Relaxed structures: amorphous Zn57In25Sn18 oxide

A learned potential made each cell by melting and quenching, and DFT then relaxed it at 0 K.

A cell of the glass, with its volume free (In10O55Sn8Zn24), relaxed in r2SCAN+rVV10:
97
Lattice="10.7048 0 0 0 10.7048 0 0 0 10.7048" pbc="T T T"
O 3.973 6.33 0.063
O 7.046 2.465 0.419
O 1.978 8.633 0.38
O 9.61 0.771 0.463
O 9.614 3.412 0.715
O 6.728 5.095 0.662
O 1.442 1.334 0.866
O 3.764 3.24 1.008
Zn 4.85 4.917 1.051
O 1.458 5.403 1.106
Zn 7.974 6.615 1.144
Zn 5.681 8.85 1.156
In 5.004 1.503 1.321
In 8.446 9.911 1.256
Zn 2.042 10.25 1.483
O 6.519 0.028 1.702
In 2.709 7.137 1.71
Sn 7.726 3.775 1.915
Sn 10.541 1.989 1.957
O 7.424 8.162 2.002
Zn 2.568 4.036 2.45
O 8.987 5.421 2.442
O 3.629 0.333 2.498
O 4.471 8.205 2.501
Zn 0.177 5.523 2.58
O 8.637 2.256 2.923
O 4.22 5.32 2.888
O 0.612 3.614 3.039
O 5.866 2.338 3.079
O 1.915 9.155 3.185
O 8.704 10.257 3.389
Sn 7.15 0.869 3.549
O 0.558 0.954 3.48
O 6.783 4.683 3.5
O 1.487 6.562 3.518
Zn 2.42 1.386 3.927
Zn 5.037 6.818 4.004
Zn 7.726 8.629 3.954
Sn 3.88 9.592 3.992
O 3.218 3.097 4.108
Sn 5.065 3.845 4.282
O 9.503 7.645 4.293
In 8.293 5.866 4.415
O 5.911 10.158 4.447
Sn 0.715 8.204 4.46
Zn 9.949 0.602 4.878
Zn 0.199 3.682 4.9
O 6.779 7.213 4.922
O 3.847 7.944 5.126
O 3.063 0.189 5.312
O 7.884 1.125 5.468
O 4.552 5.294 5.621
O 9.13 4.508 5.699
O 0.221 9.838 5.709
O 6.271 3.335 5.958
O 10.204 2.207 6.116
In 2.861 6.336 6.126
O 1.109 7.387 6.246
O 1.249 4.579 6.343
Zn 6.428 10.568 6.27
Sn 8.201 2.864 6.519
Zn 9.595 8.958 6.781
Zn 1.93 10.438 6.816
Zn 7.111 7.338 6.878
Zn 10.639 5.928 6.972
O 7.654 9.215 7.023
Zn 5.397 4.628 7.248
O 9.066 7.013 7.231
In 0.839 2.967 7.637
O 5.925 0.448 8.002
O 3.014 9.467 8.033
O 6.298 6.166 8.191
O 3.354 6.634 8.163
O 1.457 1.15 8.416
O 7.356 3.246 8.423
O 0.076 9.161 8.531
O 8.808 0.849 8.553
Zn 5.542 2.175 8.724
O 4.466 3.709 8.659
O 9.876 3.551 8.773
Zn 7.381 10.049 8.829
O 0.57 6.437 8.946
In 1.926 8.067 9.026
Zn 4.457 10.162 8.962
Zn 10.583 0.209 9.236
Zn 4.965 7.218 9.244
In 9.505 7.611 9.204
O 1.776 3.86 9.365
Zn 3.26 5.086 9.371
Zn 7.318 5.067 9.419
Sn 8.644 2.313 9.873
O 5.569 8.891 9.945
O 4.371 1.049 10.092
In 2.651 2.165 10.103
O 8.35 9.005 10.139
In 0.115 4.862 10.267
O 8.903 5.95 10.275

A cell of the glass, with its volume free (In12O57Sn7Zn25), relaxed in r2SCAN+rVV10:
101
Lattice="10.8849 0 0 0 10.8849 0 0 0 10.8849" pbc="T T T"
O 1.012 8.109 0.034
Zn 7.851 1.555 0.138
Zn 9.933 7.504 0.124
O 5.79 8.906 0.218
In 9.021 4.246 0.395
O 2.515 3.157 0.506
O 0.846 0.225 0.663
In 4.42 2.24 0.724
O 3.41 6.397 0.677
O 8.632 10.804 0.759
O 10.625 3.164 1.025
O 7.416 5.345 1.005
O 3.135 9.219 1.374
Sn 1.985 7.513 1.748
O 9.073 7.881 1.785
O 8.049 2.589 1.915
Zn 5.074 9.6 1.929
O 5.221 3.638 2.006
Zn 1.346 3.97 2.018
Zn 4.316 5.377 2.025
O 0.639 5.962 2.136
O 4.914 0.701 2.438
Zn 9.878 2.101 2.551
In 8.496 9.805 2.573
Zn 0.869 10.649 2.56
Zn 7.081 4.292 2.694
O 0.591 8.67 2.876
Zn 6.63 1.627 3.079
O 6.517 8.878 3.077
O 2.897 4.5 3.178
O 10.04 0.306 3.315
O 5.482 6.199 3.336
Sn 10.103 6.957 3.269
O 0.589 2.816 3.524
O 8.507 5.615 3.55
O 2.728 7.437 3.668
Zn 4.426 3.363 3.765
Sn 7.183 7.102 3.824
O 7.557 0.273 4.048
O 1.985 0.096 4.18
Zn 3.962 0.311 4.181
O 6.336 3.2 4.3
O 8.841 8.22 4.388
In 1.867 5.438 4.714
O 0.31 6.734 4.943
In 4.373 7.397 4.862
In 1.349 8.748 4.912
Sn 1.548 2 5.037
O 3.642 2.143 5.08
Zn 6.626 9.744 5.086
O 4.688 9.676 5.192
In 9.334 0.375 5.349
O 6.278 7.446 5.659
O 3.674 5.691 5.793
O 1.761 3.779 6.032
O 10.752 9.688 6
Zn 6.817 2.941 6.099
O 0.107 1.45 6.341
O 8.018 9.946 6.441
O 8.373 1.963 6.537
O 2.702 8.134 6.476
Zn 9.258 8.368 6.484
In 4.001 3.89 6.618
O 2.82 0.158 7.14
O 5.999 4.342 7.239
Zn 6.389 6.243 7.27
O 8.221 6.796 7.283
In 4.145 9.431 7.266
Zn 0.881 10.788 7.318
O 10.123 4.242 7.496
O 5.764 1.69 7.579
O 10.804 7.448 7.615
Zn 7.193 0.264 7.723
Zn 1.215 3.865 7.968
Sn 9.516 2.407 8.127
O 3.12 3.206 8.341
Sn 9.684 5.998 8.257
In 3.864 1.35 8.402
In 1.783 7.464 8.363
O 5.865 9.777 8.403
O 8.759 0.684 8.918
O 1.901 5.502 8.87
O 0.428 2.277 8.981
Zn 6.251 3.109 8.956
O 0.785 10.013 9.048
O 5.871 6.792 9.183
O 3.272 8.661 9.237
Zn 7.044 8.356 9.494
O 8.191 3.224 9.564
O 8.909 8.456 9.627
Zn 3.1 4.577 10.034
In 9.862 10.246 10.073
O 4.975 4.012 10.161
O 9.916 5.758 10.182
Zn 5.5 10.547 10.206
O 3.557 0.479 10.286
Zn 4.476 7.61 10.425
O 6.02 1.471 10.459
Zn 6.199 5.423 10.505
Sn 2.15 9.879 10.558
Zn 0.97 2.083 10.799

A cell of the glass, with its volume free (In10O55Sn8Zn24), relaxed in r2SCAN+rVV10:
97
Lattice="10.6929 0 0 0 10.6929 0 0 0 10.6929" pbc="T T T"
O 4.182 9.89 0.048
O 9.469 6.249 0.109
O 6.994 0.86 0.185
O 6.692 4.066 0.245
Zn 2.637 2.428 0.327
O 2.082 7.388 0.362
O 8.455 9.048 0.452
In 10.584 10.046 0.573
In 8.038 2.504 0.883
Zn 10.551 4.659 0.912
O 3.822 4.511 0.957
O 6.659 6.907 0.983
O 9.588 0.896 1.367
O 4.14 1.605 1.352
O 1.182 3.196 1.603
Sn 8.596 7.221 1.63
O 1.742 9.971 1.591
In 5.66 5.191 1.7
Zn 7.603 10.42 1.765
Sn 3.726 10.349 1.955
O 10.331 8.357 2.055
Zn 2.548 4.438 2.433
Sn 1.666 7.993 2.385
Zn 5.777 8.063 2.371
O 5.735 10.037 2.481
O 9.154 5.484 2.625
O 1.449 6.001 2.619
O 3.615 8.442 2.76
In 10.659 1.99 2.869
O 8.653 2.796 2.887
O 7.813 8.135 3.205
In 4.737 2.186 3.3
O 6.104 3.828 3.268
O 5.184 6.462 3.36
O 3.214 0.659 3.659
Zn 0.091 5.304 3.704
Zn 7.957 4.452 3.798
O 8.169 10.676 3.765
O 3.478 3.744 3.979
In 9.81 9.37 4.096
O 0.255 0.538 4.297
O 1.169 8.696 4.262
Zn 7.889 1.769 4.442
Zn 6.319 10.146 4.41
O 0.498 3.364 4.478
Zn 4.099 7.867 4.703
O 5.959 1.357 4.796
In 4.97 5.042 4.884
Zn 7.332 7.49 5.005
Sn 2.007 10.575 5.126
Zn 2.301 3.119 5.316
O 7.145 5.593 5.331
O 10.464 5.599 5.506
O 5.885 8.644 5.475
O 8.445 3.226 5.645
O 9.035 8.243 5.719
O 3.417 9.338 5.808
O 3.657 6.32 5.851
O 2.946 1.528 6.241
Sn 10.358 3.72 6.351
Zn 5.046 1.781 6.511
O 5.338 3.744 6.538
O 0.978 10.027 6.793
Sn 9.902 6.907 6.852
Sn 7.272 4.371 6.951
O 1.656 3.88 7.074
Zn 2.173 8.502 7.126
Zn 4.992 9.415 7.149
Zn 2.631 5.602 7.309
O 9.187 5.036 7.634
O 10.199 2.259 7.715
O 1.076 6.931 7.656
O 5.459 0.475 7.821
Zn 2.526 2.162 8.027
Zn 0.363 0.238 8.327
O 3.671 8.313 8.34
Zn 8.433 1.715 8.441
O 7.078 2.938 8.381
O 6.649 5.599 8.507
Zn 5.165 7.024 8.603
O 9.276 7.677 8.58
O 6.296 8.61 8.596
O 9.093 0.01 8.791
O 3.902 5.516 8.869
Sn 8.039 9.097 9.187
Zn 0.298 3.23 9.335
In 5.332 4.003 9.269
O 3.966 2.455 9.382
O 1.411 1.606 9.562
O 0.789 9.265 9.592
In 0.392 7.087 9.712
Zn 8.19 5.104 9.751
In 5.194 0.754 9.857
O 1.032 4.982 9.947
Zn 2.765 8.928 9.939
O 9.356 3.532 10.377
Zn 2.809 5.642 10.474

A cell of the glass, with its volume free (In10O55Sn8Zn24), relaxed in r2SCAN+rVV10:
97
Lattice="10.6944 0 0 0 10.6944 0 0 0 10.6944" pbc="T T T"
O 1.592 1.068 0.011
In 7.511 10.524 0.007
Zn 5.892 4.725 0.203
O 7.095 6.175 0.421
Sn 3.575 0.707 0.478
O 10.534 7.013 0.598
O 1.75 4.44 0.671
O 4.117 5.757 0.836
Sn 3.591 7.745 0.763
O 8.245 8.523 0.849
O 5.645 0.351 0.972
In 10.288 9.008 1.114
Zn 1.222 2.51 1.205
O 3.914 2.443 1.51
O 10.28 3.523 1.68
O 6.675 3.792 1.825
Zn 6.025 2.004 1.958
Zn 6.961 7.479 1.959
O 5.093 8.086 2.015
O 8.15 1.13 2.074
Zn 8.491 3.111 2.058
Zn 0.764 6.184 2.139
Zn 3.208 4.605 2.173
O 2.215 7.658 2.241
O 3.209 10.534 2.402
In 5.332 9.985 2.827
O 10.427 9.802 2.976
O 1.678 2.143 3.072
O 1.627 4.905 3.366
O 7.34 9.417 3.383
Zn 6.228 4.835 3.485
In 1.529 0.138 3.672
In 3.71 2.182 3.654
O 4.321 4.178 3.71
O 7.182 6.582 3.694
Sn 8.744 0.146 3.764
O 5.51 1.182 3.766
In 0.171 3.375 3.873
O 10.49 6.662 3.913
Zn 3.234 8.111 3.892
O 8.819 3.826 3.97
Zn 8.82 5.752 4.452
O 10.432 1.2 4.579
Zn 10.601 8.433 4.571
O 4.82 9.028 4.745
O 1.694 9.162 4.978
In 7.088 8.256 5.145
O 7.77 1.074 5.199
In 1.452 5.99 5.184
O 3.11 0.901 5.278
Zn 7.611 3.021 5.325
O 3.458 6.521 5.289
O 6.307 4.407 5.44
O 9.08 9.069 5.498
Zn 5.11 0.252 5.578
Zn 4.39 4.726 5.62
O 0.676 4.111 5.943
Zn 10.18 1.731 6.427
O 8.734 5.805 6.376
Zn 4.424 7.82 6.381
O 6.597 9.781 6.746
In 2.173 10.438 6.729
O 5.747 1.676 6.792
O 6.179 7.099 6.775
O 8.618 2.703 7.029
O 0.793 7.053 6.951
Zn 7.007 5.292 7.063
Sn 7.556 0.8 7.247
Zn 1.97 3.253 7.25
O 3.806 3.791 7.221
Zn 9.873 8.927 7.35
O 1.177 1.497 7.493
O 3.537 9.06 7.523
In 10.325 5.381 7.561
O 9.434 0.189 7.683
Zn 6.95 8.301 8.111
Zn 1.955 7.948 8.278
O 0.899 9.611 8.283
Sn 5.151 2.695 8.388
O 6.644 4.126 8.599
O 8.807 7.823 8.557
O 1.353 4.533 8.662
Zn 4.65 9.867 8.928
Zn 8.319 3.15 8.966
Sn 0.175 0.723 9.205
O 4.122 1.087 9.177
O 7.136 1.399 9.198
O 9.332 5.131 9.426
O 10.026 2.488 9.596
O 2.849 6.98 9.637
O 6.276 9.19 9.609
O 4.44 3.782 9.925
Sn 2.904 5.002 9.854
Sn 8.72 6.87 10.288
Zn 10.656 4.124 10.446
O 3.385 9.471 10.489
O 9.697 10.436 10.489

A cell of the glass, with its volume free (In12O57Sn7Zn25), relaxed in r2SCAN+rVV10:
101
Lattice="10.7796 0 0 0 10.7796 0 0 0 10.7796" pbc="T T T"
O 9.305 7.473 0.042
Zn 0.246 8.358 0.042
O 5.892 0.967 0.101
Sn 2.551 6.279 0.395
O 0.582 10.313 0.373
O 7.867 3.9 0.482
O 7.087 9.015 0.677
O 3.568 9.861 0.733
O 4.395 6.725 0.905
O 8.975 0.92 1.033
In 6.086 5.296 0.972
Zn 7.269 0.093 1.202
Zn 3.986 3.183 1.187
O 2.305 4.514 1.403
O 1.42 7.595 1.448
Zn 4.681 0.456 1.587
O 0.247 2.709 1.633
Zn 9.05 2.851 1.572
Zn 5.514 8.186 1.56
Zn 8.422 7.803 1.813
In 10.503 0.123 2.257
O 3.498 1.735 2.336
O 5.338 4.012 2.43
O 10.111 5.658 2.354
O 6.911 6.748 2.369
In 2.558 9.155 2.416
O 9.8 8.85 2.691
O 6.284 0.63 2.845
Zn 0.815 4.284 2.801
Zn 0.241 7.207 3.105
O 4.634 9.046 3.091
Zn 6.396 2.557 3.249
O 1.469 10.667 3.327
O 8.297 3.098 3.373
Zn 8.907 5.086 3.709
O 2.141 7.694 3.935
O 9.349 0.508 3.991
In 2.503 1.557 4.101
Zn 4.315 4.363 4.059
O 2.421 3.747 4.242
Zn 6.678 6.754 4.337
O 10.525 4.073 4.512
Zn 3.994 7.756 4.489
In 5.898 10.228 4.517
In 9.213 9.232 4.727
O 4.848 6.088 4.793
O 7.236 8.623 4.778
Sn 9.47 2.289 4.861
O 5.299 2.839 4.854
O 10.257 7.394 5.143
O 7.873 5.551 5.205
O 0.555 1.977 5.682
Zn 1.362 7.419 5.667
O 4.726 9.011 5.842
O 3.136 0.87 5.899
Sn 1.29 3.978 5.932
O 6.688 0.625 6.058
O 8.293 2.8 6.386
Sn 6.228 2.566 6.543
O 2.217 5.802 6.479
Zn 4.217 5.797 6.626
O 9.493 10.124 6.588
In 9.107 6.146 6.739
Zn 3.325 9.987 6.709
Zn 6.109 8.365 7.022
O 1.797 8.783 6.96
Zn 1.688 1.331 7.189
O 10.647 4.621 7.219
O 2.371 3.139 7.431
O 5.414 4.38 7.368
Zn 7.903 0.13 7.516
O 7.644 7.39 7.715
Sn 0.021 9.24 7.775
O 4.823 7.054 7.98
O 10.432 7.29 8.013
Zn 9.269 3.215 8.119
O 5.424 1.923 8.28
Zn 6.473 5.72 8.405
In 1.148 5.886 8.422
O 0.877 0.182 8.518
O 8.333 4.88 8.457
O 6.667 9.643 8.526
O 3.697 10.116 8.687
In 3.968 3.413 8.773
Zn 3.537 8.177 8.752
O 8.19 1.58 8.875
Zn 5.403 0.158 9.186
O 9.409 9.568 9.27
O 10.629 2.643 9.48
O 2.681 4.944 9.57
Sn 7.783 8.305 9.609
O 1.936 7.59 9.663
In 9.875 0.753 9.896
Zn 6.765 2.553 10.041
In 2.373 0.108 10.153
O 6.944 6.474 10.186
O 2.725 2.194 10.286
O 0.298 5.263 10.353
In 9 5.424 10.385
O 5.19 3.812 10.456
Sn 1.175 3.451 10.715

A cell of the glass, with its volume free (In10O55Sn8Zn24), relaxed in r2SCAN+rVV10:
97
Lattice="10.6637 0 0 0 10.6637 0 0 0 10.6637" pbc="T T T"
O 9.983 7.719 0.08
O 4.315 10.236 0.14
O 10.561 4.781 0.153
O 6.908 9.453 0.179
O 9.233 10.615 0.222
In 4.538 3.367 0.304
O 2.641 4.458 0.375
Zn 7.395 0.833 0.564
In 2.535 0.628 0.745
O 0.922 2.163 0.801
O 8.038 5.424 0.917
O 5.081 7.349 1.056
O 8.434 2.517 1.201
In 3.204 6.408 1.257
In 0.507 8.863 1.423
Zn 10.003 1.352 1.611
Zn 9.698 6.072 1.579
In 5.591 9.473 1.845
O 5.599 4.129 1.903
O 3.477 2.076 1.963
In 6.469 6.091 2.067
In 1.798 3.455 2.206
O 0.761 0.012 2.401
O 2.047 7.771 2.369
O 6.825 0.567 2.493
Zn 6.569 2.573 2.699
O 10.088 7.538 2.831
O 0.078 4.626 2.87
O 2.827 5.138 2.93
O 7.071 8.091 3.06
O 3.988 9.829 3.099
Zn 1.096 6.291 3.411
O 9.666 1.804 3.645
Zn 4.399 4.235 3.746
In 3.721 1.089 3.825
O 5.501 5.924 3.968
Zn 2.753 8.579 4.049
Zn 7.958 0.617 4.103
Sn 9.416 3.889 4.142
O 1.773 2.116 4.18
O 5.191 2.473 4.178
Sn 0.444 0.548 4.346
O 7.562 3.333 4.265
O 8.468 5.801 4.268
Sn 8.756 7.84 4.362
Zn 5.828 7.786 4.579
O 9.392 9.846 4.704
O 1.421 9.57 5.04
Zn 6.805 4.924 5.069
O 1.782 6.633 5.11
O 4.137 7.987 5.411
O 3.53 4.165 5.559
Zn 1.719 3.503 5.669
Zn 3.66 6.095 5.745
O 7.221 0.773 5.809
O 10.474 3.988 5.826
O 3.831 0.561 5.85
Zn 5.617 1.762 5.947
O 7.289 8.219 5.88
O 9.923 7.557 6.068
O 0.345 0.743 6.474
Sn 10.62 9.409 6.582
O 6.201 5.359 6.79
Sn 0.897 6.484 6.848
In 4.251 9.402 6.902
Zn 2.258 1.1 7.046
Zn 7.496 10.009 6.976
Zn 7.198 6.843 7.324
Zn 3.719 3.831 7.543
O 2.665 5.729 7.498
O 1.936 2.937 7.612
Zn 9.763 3.722 7.611
O 5.147 2.393 7.703
O 1.172 8.314 7.751
O 5.896 10.137 8.119
Zn 6.268 3.995 8.227
O 10.551 5.495 8.195
O 9.247 9.855 8.151
O 3.111 10.54 8.282
O 4.226 8.012 8.534
O 8.097 4.088 8.649
Zn 3.69 6.25 9.032
O 7.406 7.609 8.996
Sn 4.785 0.865 9.141
O 10.16 2.5 9.155
O 4.729 4.65 9.254
Zn 2.425 8.89 9.262
Zn 10.418 0.599 9.438
In 1.426 3.327 9.678
Zn 5.651 8.453 9.691
Zn 0.481 6.376 9.804
O 3.241 2.029 9.881
Sn 8.602 8.891 9.902
O 2.21 7.122 10.205
O 6.06 1.92 10.314
O 1.187 10.046 10.346
Sn 8.813 3.853 10.465
